Relaxed structures from a DFT study of an ordered monolayer of the carboxylic acid C13H26O2 (R-COOH → RCOO* + H*, R = dodecyl, H* on a surface anion) on bare Cu2O(111)

They can include metastable forms, forms that only their symmetry keeps from distorting, and reference structures, such as a clean host or a free molecule. Many lattices were held, and may come from another functional. Learned potentials proposed many of the starting structures, and made any amorphous part.

A slab (39 C, 32 Cu, 78 H and 22 O atoms), relaxed in rev-vdW-DF2 with the first 24 atoms held:
171
Lattice="0 10.3618 0 -5.9824 0 0 0 0 48" pbc="T T F"
O -2.482 1.739 1
O -5.474 6.92 1
Cu -1.04 2.603 1.627
Cu -4.031 7.784 1.627
Cu -2.604 0.077 1.687
Cu -3.858 2.662 1.716
Cu -5.595 5.258 1.687
Cu -0.867 7.843 1.716
O -5.477 3.472 2.111
O -2.486 8.653 2.111
Cu -2.011 4.684 2.224
Cu -5.002 9.865 2.224
O -0.15 0.395 3.472
O -3.141 5.576 3.472
Cu -5.933 3.676 3.914
Cu -2.941 8.857 3.914
Cu -4.649 1.229 4.211
Cu -1.657 1.218 4.158
Cu -4.649 6.399 4.158
Cu -1.658 6.41 4.211
Cu -3.211 3.872 4.253
Cu -0.219 9.053 4.253
O -3.14 2.11 4.836
O -0.149 7.291 4.836
O -0.246 3.84 5.784
O -3.227 8.994 5.783
Cu -4.705 9.87 6.53
Cu -1.742 9.856 6.541
Cu -0.231 2.133 6.563
Cu -4.74 4.67 6.576
Cu -1.732 4.684 6.561
Cu -3.225 7.282 6.558
Cu -3.196 2.064 6.676
Cu -0.195 7.242 6.663
O -0.232 0.378 7.22
O -3.236 5.545 7.282
O -3.248 2.034 8.516
O -0.252 7.246 8.495
Cu -1.807 8.182 8.865
Cu -4.801 2.917 8.981
Cu -0.249 5.487 9.032
Cu -4.696 8.127 8.984
Cu -0.257 0.263 9.075
Cu -1.723 2.917 9.059
Cu -3.2 5.776 9.136
Cu -3.216 0.3 9.166
O -0.258 3.797 9.811
O -3.244 8.922 9.831
H -0.166 3.75 10.84
H -3.109 8.508 10.803
O -0.17 10.341 10.91
O -3.082 5.711 10.984
O -2.034 1.121 11.456
O -4.128 2.478 11.742
C -1.041 0.393 11.76
H -3.283 1.928 11.956
C -2.845 6.48 11.987
O -2.824 7.748 11.994
O -5.906 3.645 12.349
C -4.886 3.007 12.677
H -2.463 4.676 13.047
H -5.47 8.616 13.052
H -4.66 10.172 13.092
C -0.844 10.306 13.193
C -2.596 5.741 13.289
H -1.695 9.635 13.416
H -0.491 6.202 13.477
C -5.506 9.611 13.529
H -0.985 0.834 13.832
H -3.519 5.84 13.894
H -2.414 2.671 14.106
C -4.574 2.861 14.147
C -1.401 6.237 14.106
H -3.277 1.131 14.236
H -1.554 7.29 14.399
C -3.285 2.179 14.579
H -5.444 2.334 14.583
H -4.625 3.883 14.561
H -1.077 4.308 15.004
C -5.341 9.491 15.046
H -3.179 9.337 15.075
H -4.008 7.784 15.159
C -1.206 5.354 15.339
H -5.402 0.141 15.495
C -4.051 8.826 15.526
H -0.223 8.936 15.462
H -5.083 5.771 15.631
H -2.136 5.367 15.945
C -3.151 2.23 16.102
H -1 2.047 16.204
C -0.03 5.74 16.233
H -1.859 0.505 16.315
H -3.172 3.286 16.433
C -1.892 1.56 16.644
H -4.04 1.751 16.558
H -0.174 6.768 16.616
H -5.689 3.75 17.02
C -3.928 8.851 17.052
H -1.77 8.699 17.159
H -2.611 7.148 17.266
C -5.825 4.779 17.407
H -3.98 9.9 17.403
H -4.809 8.347 17.495
C -2.657 8.202 17.599
H -3.718 5.162 17.72
H -0.774 4.753 18.006
C -1.795 1.623 18.167
H -5.627 1.45 18.29
C -4.651 5.131 18.318
H -0.497 10.269 18.395
H -1.828 2.681 18.493
H -2.69 1.142 18.609
C -0.538 0.962 18.726
H -4.79 6.154 18.716
H -4.327 3.133 19.083
C -2.565 8.259 19.124
H -0.411 8.091 19.258
H -1.265 6.547 19.362
C -4.472 4.156 19.48
H -2.612 9.313 19.457
H -3.457 7.769 19.562
C -1.306 7.603 19.691
H -2.367 4.531 19.818
H -5.409 4.122 20.072
C -0.453 1.023 20.25
H -4.285 0.851 20.392
C -3.308 4.511 20.404
H -5.135 9.669 20.489
H -0.489 2.08 20.577
H -1.35 0.54 20.685
C -5.181 0.362 20.821
H -3.448 5.539 20.789
H -2.999 2.521 21.196
C -1.226 7.66 21.216
H -5.055 7.483 21.358
H -5.916 5.942 21.464
H -1.271 8.715 21.547
C -3.151 3.548 21.579
H -2.122 7.173 21.646
C -5.955 7 21.789
H -1.05 3.911 21.96
H -4.1 3.521 22.152
C -5.113 0.425 22.346
H -2.964 0.293 22.519
C -2.005 3.91 22.523
H -3.783 9.095 22.597
H -5.168 1.481 22.67
H -0.027 10.294 22.771
H -2.144 4.944 22.888
C -3.856 10.147 22.933
H -1.736 1.933 23.343
C -5.877 7.064 23.315
H -3.708 6.918 23.487
H -4.551 5.356 23.596
H -5.933 8.119 23.637
C -1.886 2.962 23.716
H -0.785 6.57 23.745
C -4.611 6.419 23.877
H -5.763 3.325 24.157
H -2.847 2.952 24.265
C -3.806 10.2 24.461
C -0.754 3.325 24.675
H -2.35 8.597 24.735
H -1.635 10.224 24.681
H -3.943 0.885 24.79
H -4.665 9.638 24.872
H -4.575 6.478 24.977
C -2.504 9.646 25.038
H -0.9 4.33 25.104
H -0.686 2.61 25.51
H -2.499 9.681 26.138

A slab (39 C, 32 Cu, 78 H and 22 O atoms), relaxed in rev-vdW-DF2 with the first 24 atoms held:
171
Lattice="0 10.3618 0 -5.9824 0 0 0 0 48" pbc="T T F"
O -2.482 1.739 1
O -5.474 6.92 1
Cu -1.04 2.603 1.627
Cu -4.031 7.784 1.627
Cu -2.604 0.077 1.687
Cu -3.858 2.662 1.716
Cu -5.595 5.258 1.687
Cu -0.867 7.843 1.716
O -5.477 3.472 2.111
O -2.486 8.653 2.111
Cu -2.011 4.684 2.224
Cu -5.002 9.865 2.224
O -0.15 0.395 3.472
O -3.141 5.576 3.472
Cu -5.933 3.676 3.914
Cu -2.941 8.857 3.914
Cu -4.649 1.229 4.211
Cu -1.657 1.218 4.158
Cu -4.649 6.399 4.158
Cu -1.658 6.41 4.211
Cu -3.211 3.872 4.253
Cu -0.219 9.053 4.253
O -3.14 2.11 4.836
O -0.149 7.291 4.836
O -0.251 3.847 5.783
O -3.219 8.976 5.792
Cu -0.244 2.12 6.546
Cu -4.696 9.863 6.539
Cu -4.731 4.692 6.563
Cu -1.738 4.69 6.585
Cu -3.218 7.285 6.631
Cu -1.73 9.848 6.55
Cu -3.177 2.029 6.663
Cu -0.173 7.32 6.663
O -0.219 0.368 7.25
O -3.235 5.545 7.357
O -3.255 1.978 8.487
O -0.229 7.383 8.494
Cu -4.82 2.908 8.77
Cu -0.218 5.569 8.825
Cu -1.805 8.322 8.793
Cu -0.272 0.472 9.121
Cu -1.75 2.88 9.132
Cu -4.656 8.145 9.081
Cu -3.237 0.286 9.19
Cu -3.394 5.257 9.218
O -0.227 3.876 9.579
O -3.206 8.936 9.93
H -5.812 3.93 10.557
H -2.888 8.7 10.856
O -0.282 0.489 10.991
O -3.232 5.105 11.124
O -2.035 1.915 11.212
H -1.861 5.864 11.382
O -0.907 6.235 11.458
C -1.173 1.132 11.691
O -5.044 3.893 11.756
H -4.725 7.36 11.812
C -0.876 7.481 11.913
C -3.925 4.407 11.987
O -1.897 8.18 12.045
H -5.392 9.004 12.146
C -5.498 7.927 12.358
C -1.151 0.851 13.186
H -1.244 4.392 13.312
H -1.297 10.125 13.311
H -4.973 0.853 13.372
C -3.407 4.162 13.392
H -3.376 3.059 13.463
H -2.022 1.355 13.637
H -5.737 2.389 13.786
C -5.846 1.295 13.89
C -2.099 4.736 13.921
H -2.111 5.84 13.876
C -5.365 7.645 13.867
H -3.208 7.738 13.872
H -5.454 6.557 14.036
H -4.237 4.467 14.056
H -3.985 9.247 14.332
H -0.232 8.117 14.397
C -4.05 8.149 14.453
C -5.829 0.906 15.371
H -1.917 3.184 15.419
C -1.928 4.29 15.38
H -5.764 4.519 15.534
H -5.91 10.168 15.469
H -3.678 1.02 15.582
H -0.747 1.316 15.872
C -3.894 7.774 15.923
H -4.527 2.498 16.045
H -2.825 4.597 15.955
H -3.932 6.672 16.025
H -1.738 7.924 15.967
C -4.58 1.394 16.107
C -0.689 4.829 16.089
H -0.698 5.935 16.068
H -4.76 8.159 16.498
H -2.569 9.396 16.477
C -2.603 8.292 16.552
C -0.578 4.353 17.538
C -4.517 0.969 17.576
H -0.563 3.247 17.562
H -4.556 10.227 17.644
H -4.418 4.6 17.713
H -2.366 1.132 17.756
C -2.445 7.869 18.011
H -5.42 1.334 18.104
H -1.491 4.653 18.09
H -2.451 6.763 18.074
H -0.295 8.079 18.102
H -3.241 2.587 18.24
H -5.351 6.005 18.24
C -3.269 1.482 18.296
C -5.332 4.899 18.265
H -3.332 8.206 18.584
H -1.18 9.516 18.621
C -1.182 8.41 18.676
H -5.191 3.323 19.745
C -5.218 4.429 19.715
C -3.179 1.045 19.759
H -3.195 10.302 19.816
H -1.03 1.239 19.936
H -3.077 4.697 19.879
C -1.036 7.971 20.132
H -1.015 6.865 20.183
H -4.875 8.228 20.247
H -4.085 1.385 20.299
H -0.15 4.722 20.268
H -1.925 2.681 20.425
C -3.992 4.991 20.433
H -4.021 6.098 20.397
C -1.937 1.575 20.477
H -1.937 8.281 20.697
C -5.775 8.538 20.814
H -5.798 9.643 20.757
C -1.847 1.131 21.937
H -3.832 3.43 21.925
C -3.87 4.535 21.886
H -1.857 0.026 21.985
H -5.683 1.329 22.132
H -1.731 4.821 22.051
H -5.588 7.003 22.331
C -5.624 8.108 22.272
H -4.786 4.824 22.437
H -3.485 8.378 22.375
H -2.757 1.462 22.475
H -2.685 6.221 22.549
H -0.601 2.765 22.625
C -2.649 5.115 22.599
C -0.613 1.659 22.667
H -0.544 8.41 22.841
C -4.381 8.696 22.941
H -4.411 9.798 22.855
C -0.534 1.204 24.126
H -2.466 3.576 24.106
C -2.524 4.679 24.059
H -0.566 0.099 24.161
H -0.378 5.019 24.245
H -4.351 1.347 24.35
C -4.23 8.296 24.407
H -4.17 7.201 24.516
H -3.448 4.954 24.601
H -1.438 1.548 24.663
C -5.267 1.71 24.845
H -5.228 2.811 24.845
C -1.314 5.295 24.759
H -1.375 6.396 24.76
H -3.32 8.73 24.854
H -5.091 8.641 25.004
H -1.232 4.961 25.805
H -5.235 1.373 25.893

A slab (39 C, 32 Cu, 78 H and 22 O atoms), relaxed in rev-vdW-DF2 with the first 24 atoms held:
171
Lattice="0 10.3618 0 -5.9824 0 0 0 0 48" pbc="T T F"
O -2.482 1.739 1
O -5.474 6.92 1
Cu -1.04 2.603 1.627
Cu -4.031 7.784 1.627
Cu -2.604 0.077 1.687
Cu -3.858 2.662 1.716
Cu -5.595 5.258 1.687
Cu -0.867 7.843 1.716
O -5.477 3.472 2.111
O -2.486 8.653 2.111
Cu -2.011 4.684 2.224
Cu -5.002 9.865 2.224
O -0.15 0.395 3.472
O -3.141 5.576 3.472
Cu -5.933 3.676 3.914
Cu -2.941 8.857 3.914
Cu -4.649 1.229 4.211
Cu -1.657 1.218 4.158
Cu -4.649 6.399 4.158
Cu -1.658 6.41 4.211
Cu -3.211 3.872 4.253
Cu -0.219 9.053 4.253
O -3.14 2.11 4.836
O -0.149 7.291 4.836
O -0.271 3.853 5.758
O -3.237 8.988 5.759
Cu -0.252 2.14 6.54
Cu -1.751 4.712 6.548
Cu -4.775 4.706 6.552
Cu -1.789 9.795 6.639
Cu -4.653 9.853 6.633
Cu -3.233 2.068 6.669
Cu -0.187 7.288 6.687
Cu -3.243 7.356 6.69
O -0.25 0.36 7.161
O -3.266 5.573 7.263
O -3.295 2.008 8.486
O -0.185 7.35 8.507
Cu -3.215 0.047 8.775
Cu -1.757 2.995 8.84
Cu -1.936 8.255 8.793
Cu -4.823 2.959 8.898
Cu -0.204 5.548 8.885
Cu -4.486 8.291 8.894
Cu -0.062 0.221 8.986
Cu -3.113 5.899 9.088
O -0.288 3.85 9.584
O -5.95 0.165 10.836
O -2.826 0.359 10.812
O -1.772 8.101 10.808
O -2.748 6.052 10.904
O -4.737 8.604 10.896
H -1.909 0.071 11.035
H -2.858 1.347 10.952
H -0.594 3.778 10.995
O -2.853 2.993 11.23
C -2.08 7.031 11.408
C -5.322 9.568 11.448
O -0.875 3.746 12.026
C -2.122 3.349 12.175
C -1.662 6.858 12.856
H -1.305 5.825 12.987
C -5.275 9.68 12.958
H -0.825 7.536 13.071
H -1.436 9.837 13.229
H -4.369 10.277 13.184
H -4.64 2.728 13.314
H -0.571 1.013 13.385
H -3.732 6.6 13.403
H -5.089 8.672 13.356
C -2.559 3.277 13.613
H -4.39 4.445 13.613
C -0.517 10.301 13.635
H -3.094 8.221 13.701
C -2.849 7.149 13.78
C -4.047 3.439 13.914
H -2.237 2.272 13.953
H -1.956 3.99 14.195
C -2.63 6.795 15.25
C -0.479 10.091 15.154
H -2.365 5.726 15.349
H -0.416 2.858 15.399
C -4.267 3.215 15.414
H -0.278 9.021 15.357
H -2.63 10.008 15.364
H -5.606 0.284 15.588
H -4.748 6.569 15.583
H -3.996 2.169 15.659
H -5.954 4.539 15.735
H -1.774 7.363 15.66
H -1.93 1.215 15.782
C -1.77 0.126 15.874
C -5.671 3.487 15.942
H -3.553 3.845 15.98
H -4.121 8.169 15.99
C -3.892 7.089 16.061
C -5.772 3.205 17.442
C -1.794 10.109 17.357
H -1.943 2.976 17.523
C -3.838 6.687 17.533
H -1.606 9.023 17.46
H -3.949 9.972 17.511
H -5.532 2.139 17.623
H -3.611 5.607 17.617
H -5.981 6.478 17.717
H -0.958 0.251 17.881
H -1.374 4.6 17.931
C -3.113 0.1 18.049
H -3.294 1.188 17.961
H -4.989 3.782 17.973
H -3.006 7.215 18.038
C -1.148 3.523 18.065
C -5.154 6.991 18.25
H -5.37 8.074 18.166
C -3.164 10.062 19.525
C -1.21 3.167 19.551
H -2.974 8.975 19.618
H -1.002 2.085 19.672
H -3.365 2.995 19.673
C -5.18 6.586 19.722
H -5.32 9.907 19.655
H -4.976 5.502 19.811
H -1.348 6.406 19.855
H -2.338 0.2 20.068
H -4.682 1.129 20.112
H -0.394 3.691 20.086
H -2.74 4.586 20.124
C -4.494 0.042 20.202
C -2.543 3.501 20.218
H -4.356 7.095 20.259
H -0.728 7.997 20.309
C -0.528 6.912 20.401
C -2.59 3.099 21.693
C -4.55 10 21.676
H -2.396 2.012 21.779
H -4.744 2.945 21.828
H -4.36 8.913 21.767
H -0.724 9.845 21.802
C -0.579 6.511 21.874
H -0.387 5.425 21.965
H -2.731 6.343 22.003
H -3.726 0.136 22.222
H -1.763 3.597 22.234
H -0.088 1.063 22.269
H -4.103 4.519 22.313
C -3.915 3.43 22.38
H -5.736 7.011 22.418
H -2.104 7.934 22.446
C -5.88 10.338 22.352
C -1.909 6.849 22.547
C -3.965 2.993 23.845
C -5.941 9.922 23.823
H -3.77 1.907 23.904
H -5.745 8.837 23.901
H -0.153 2.839 23.98
C -1.967 6.457 24.023
H -2.13 9.759 23.952
H -1.767 5.374 24.118
H -4.136 6.286 24.149
H -5.123 0.057 24.378
H -3.141 3.479 24.401
H -1.493 0.973 24.469
C -5.298 3.313 24.519
H -5.486 4.398 24.533
C -1.298 10.25 24.482
H -1.15 6.966 24.569
H -3.506 7.874 24.642
C -3.308 6.791 24.675
H -1.33 9.917 25.532
H -5.327 2.955 25.56
H -3.34 6.475 25.729

A slab (32 Cu and 16 O atoms), relaxed in rev-vdW-DF2 with the first 24 atoms held:
48
Lattice="0 10.3618 0 -5.9824 0 0 0 0 48" pbc="T T F"
O -2.482 1.739 1
O -5.474 6.92 1
Cu -1.04 2.603 1.627
Cu -4.031 7.784 1.627
Cu -2.604 0.077 1.687
Cu -3.858 2.662 1.716
Cu -5.595 5.258 1.687
Cu -0.867 7.843 1.716
O -5.477 3.472 2.111
O -2.486 8.653 2.111
Cu -2.011 4.684 2.224
Cu -5.002 9.865 2.224
O -0.15 0.395 3.472
O -3.141 5.576 3.472
Cu -5.933 3.676 3.914
Cu -2.941 8.857 3.914
Cu -4.649 1.229 4.211
Cu -1.657 1.218 4.158
Cu -4.649 6.399 4.158
Cu -1.658 6.41 4.211
Cu -3.211 3.872 4.253
Cu -0.219 9.053 4.253
O -3.14 2.11 4.836
O -0.149 7.291 4.836
O -0.344 3.865 5.743
O -3.147 9.024 5.776
Cu -0.214 2.104 6.365
Cu -3.245 7.264 6.401
Cu -4.862 4.739 6.498
Cu -1.844 4.714 6.458
Cu -4.606 9.92 6.508
Cu -1.635 9.883 6.46
Cu -3.357 2.23 6.691
Cu -0.09 7.425 6.697
O -0.142 0.395 7.16
O -3.344 5.552 7.188
O -3.65 2.416 8.542
O -5.962 7.604 8.563
Cu -0.892 1.261 8.685
Cu -2.775 6.447 8.778
Cu -3.271 0.662 9.043
Cu -5.259 3.235 9.015
Cu -0.358 5.844 9.042
Cu -2.115 3.333 9.082
Cu -4.36 8.423 9.05
Cu -1.521 8.52 9.088
O -0.655 4.192 9.741
O -2.976 9.38 9.761

A slab (13 C, 16 Cu, 26 H and 10 O atoms), relaxed in rev-vdW-DF2 with the first 12 atoms held:
65
Lattice="2.9912 -5.1809 0 2.9912 5.1809 0 0 0 48" pbc="T T F"
O 3.5 1.739 1
Cu 1.951 -2.578 1.627
Cu 3.378 0.077 1.687
Cu 2.124 2.662 1.716
O 3.496 -1.709 2.111
Cu 0.98 -0.497 2.224
O 2.842 -4.786 3.472
Cu 3.041 -1.505 3.914
Cu 1.334 1.229 4.211
Cu 4.325 1.218 4.158
Cu 2.772 3.872 4.253
O 2.842 2.11 4.836
O 2.763 -1.351 5.781
Cu 1.286 -0.484 6.542
Cu 4.259 -0.492 6.532
Cu 2.78 -3.057 6.562
Cu 2.827 2.111 6.673
O 2.772 -4.801 7.253
O 2.793 2.123 8.515
Cu 4.202 -2.183 8.903
Cu 2.763 0.323 8.925
Cu 1.323 -2.179 9.097
Cu 5.548 0.259 9.105
O 2.807 -1.323 9.79
H 3.288 -1.081 10.88
O 5.561 0.281 10.963
O 3.809 -0.818 11.941
C 4.912 -0.156 11.968
H 1.302 -1.082 12.761
H 3.039 -4.103 13.286
C 5.541 0.09 13.314
C 0.616 -0.989 13.622
H 3.108 3.212 13.748
H 4.763 0.096 14.094
H 3.13 -1.864 14.361
H 1.934 0.328 14.705
C 1.427 -0.642 14.871
C 2.47 -1.698 15.234
H 1.966 -2.664 15.432
H 0.743 -0.487 15.729
H 2.055 2.675 15.948
H 3.803 -0.332 16.256
C 3.314 -1.308 16.448
C 4.378 -2.341 16.817
H 3.892 -3.317 17.011
H 2.649 -1.14 17.319
H 3.963 2.046 17.552
H 2.71 4.219 17.834
C 2.223 3.243 18.031
C 3.288 2.216 18.414
H 2.802 1.24 18.611
H 4.542 -1.768 18.895
H 2.854 -3.767 19.163
H 1.613 -1.58 19.428
C 4.115 2.628 19.632
C 2.186 -3.578 20.026
H 4.688 0.633 20.246
H 3.439 2.804 20.49
H 1.783 0.807 20.768
H 3.509 -2.182 21.013
C 3.026 -3.153 21.231
C 1.097 0.997 21.61
H 0.634 0.034 21.879
H 2.357 -2.972 22.093
H 1.701 1.33 22.467

A slab (13 C, 16 Cu, 26 H and 10 O atoms), relaxed in rev-vdW-DF2 with the first 12 atoms held:
65
Lattice="2.9912 -5.1809 0 2.9912 5.1809 0 0 0 48" pbc="T T F"
O 3.5 1.739 1
Cu 1.951 -2.578 1.627
Cu 3.378 0.077 1.687
Cu 2.124 2.662 1.716
O 3.496 -1.709 2.111
Cu 0.98 -0.497 2.224
O 2.842 -4.786 3.472
Cu 3.041 -1.505 3.914
Cu 1.334 1.229 4.211
Cu 4.325 1.218 4.158
Cu 2.772 3.872 4.253
O 2.842 2.11 4.836
O 2.772 -1.36 5.786
Cu 1.281 -0.5 6.54
Cu 2.772 -3.068 6.569
Cu 4.262 -0.505 6.553
Cu 2.761 2.081 6.668
O 5.762 0.371 7.269
O 2.722 2.058 8.507
Cu 1.319 -2.251 8.874
Cu 2.742 0.267 8.926
Cu 2.913 -5.013 9.126
Cu 4.187 -2.273 9.096
O 2.713 -1.387 9.771
H 2.272 -1.193 10.793
O 5.701 -0.146 10.945
O 1.601 -1.02 11.898
C 3.349 4.452 11.893
H 2.498 1.936 12.534
H 4.466 -0.933 12.912
C 2.539 4.034 13.1
C 2.769 2.548 13.417
H 3.85 2.386 13.582
H 2.858 4.647 13.963
H 2.209 -0.04 14.171
H 3.886 -3.061 14.42
C 1.981 2.063 14.632
C 2.358 0.636 15.033
H 3.443 0.601 15.258
H 2.16 2.747 15.486
H 1.74 -1.986 15.726
H 0.491 0.183 16.04
C 1.58 0.111 16.239
C 1.934 -1.332 16.6
H 3.023 -1.404 16.791
H 1.765 0.766 17.113
H 4.332 1.218 17.316
H 3.072 3.383 17.619
C 1.171 -1.862 17.812
C 4.527 1.881 18.182
H 2.626 -3.365 18.37
H 1.36 -1.201 18.681
H 3.946 -0.743 18.908
H 2.679 1.422 19.21
C 3.768 1.357 19.402
C 4.131 -0.08 19.776
H 5.218 -0.144 19.978
H 3.962 2.021 20.266
H 3.531 -2.729 20.5
H 2.275 -0.539 20.786
C 3.361 -0.608 20.987
C 3.73 -2.048 21.345
H 1.81 3.047 21.589
H 3.552 0.052 21.854
H 3.157 -2.414 22.212

A slab (13 C, 16 Cu, 26 H and 10 O atoms), relaxed in rev-vdW-DF2 with the first 12 atoms held:
65
Lattice="2.9912 -5.1809 0 2.9912 5.1809 0 0 0 48" pbc="T T F"
O 3.5 1.739 1
Cu 1.951 -2.578 1.627
Cu 3.378 0.077 1.687
Cu 2.124 2.662 1.716
O 3.496 -1.709 2.111
Cu 0.98 -0.497 2.224
O 2.842 -4.786 3.472
Cu 3.041 -1.505 3.914
Cu 1.334 1.229 4.211
Cu 4.325 1.218 4.158
Cu 2.772 3.872 4.253
O 2.842 2.11 4.836
O 2.766 -1.358 5.784
Cu 4.26 -0.497 6.534
Cu 2.781 -3.066 6.564
Cu 1.291 -0.488 6.55
Cu 2.83 2.106 6.671
O 5.766 0.373 7.261
O 2.796 2.109 8.511
Cu 4.214 -2.198 8.917
Cu 2.767 0.304 8.898
Cu 1.317 -2.196 9.107
Cu 5.57 0.244 9.116
O 2.808 -1.338 9.788
H 3.215 -1.064 10.817
O 5.603 0.26 10.97
O 3.756 -0.681 11.934
C 4.87 -0.061 11.971
H 2.302 -3.686 13.324
H 0.51 0.207 13.318
C 5.403 0.392 13.317
H 1.842 2.887 13.875
H 3.627 -0.131 14.419
C 4.721 -0.228 14.532
C 2.088 3.484 14.773
H 3.183 3.393 14.921
H 4.997 0.358 15.428
H 1.56 0.814 15.487
H 3.256 -2.225 15.807
C 4.348 -2.269 15.989
C 1.753 1.481 16.35
H 2.845 1.435 16.527
H 4.532 -1.613 16.864
H 1.165 -1.15 17.066
H 2.916 -4.156 17.418
C 1.018 0.948 17.58
C 1.376 -0.495 17.934
H 2.467 -0.57 18.109
H 1.237 1.603 18.447
H 3.827 2.061 18.671
H 2.528 4.208 18.97
C 0.627 -1.022 19.158
C 4.002 2.729 19.538
H 2.1 -2.498 19.738
H 0.815 -0.351 20.018
H 3.398 0.103 20.203
H 2.154 2.26 20.567
C 3.245 2.186 20.75
C 3.604 0.737 21.085
H 4.694 0.666 21.259
H 3.448 2.829 21.629
H 1.762 0.244 22.149
C 2.854 0.191 22.299
H 3.114 -0.861 22.496
H 3.091 0.772 23.205
